Relaxed crystal structures

NdPdBi2 (P4/nmm), relaxed in r2SCAN+rVV10:
{"group": "P4/nmm", "origin": 2, "cell": {"a": 4.626, "c": 9.742}, "sites": [["Nd", "2c", 0.25, 0.25, 0.2342], ["Pd", "2a", 0.75, 0.25, 0], ["Bi", "2b", 0.75, 0.25, 0.5], ["Bi", "2c", 0.25, 0.25, 0.84]]}

NdZnBi2 (P4/nmm), relaxed in r2SCAN+rVV10:
{"group": "P4/nmm", "origin": 2, "cell": {"a": 4.678, "c": 9.809}, "sites": [["Nd", "2c", 0.25, 0.25, 0.2508], ["Zn", "2a", 0.75, 0.25, 0], ["Bi", "2b", 0.75, 0.25, 0.5], ["Bi", "2c", 0.25, 0.25, 0.8298]]}

NdMgBi2 (P4/nmm), no spin, relaxed in r2SCAN+rVV10:
{"group": "P4/nmm", "origin": 2, "cell": {"a": 4.57, "c": 11.011}, "sites": [["Nd", "2c", 0.25, 0.25, 0.2799], ["Mg", "2a", 0.75, 0.25, 0], ["Bi", "2b", 0.75, 0.25, 0.5], ["Bi", "2c", 0.25, 0.25, 0.8228]]}

Nd3Bi2Se (P-3m1), relaxed in r2SCAN+rVV10:
{"group": "P-3m1", "cell": {"a": 4.458, "c": 10.898}, "sites": [["Nd", "1a", 0, 0, 0], ["Nd", "2d", "1/3", "2/3", 0.3484], ["Bi", "2d", "1/3", "2/3", 0.8251], ["Se", "1b", 0, 0, 0.5]]}

La3Bi2Se (P-3m1), relaxed in PBEsol:
{"group": "P-3m1", "cell": {"a": 4.518, "c": 11.025}, "sites": [["La", "1a", 0, 0, 0], ["La", "2d", "1/3", "2/3", 0.3501], ["Bi", "2d", "1/3", "2/3", 0.8243], ["Se", "1b", 0, 0, 0.5]]}
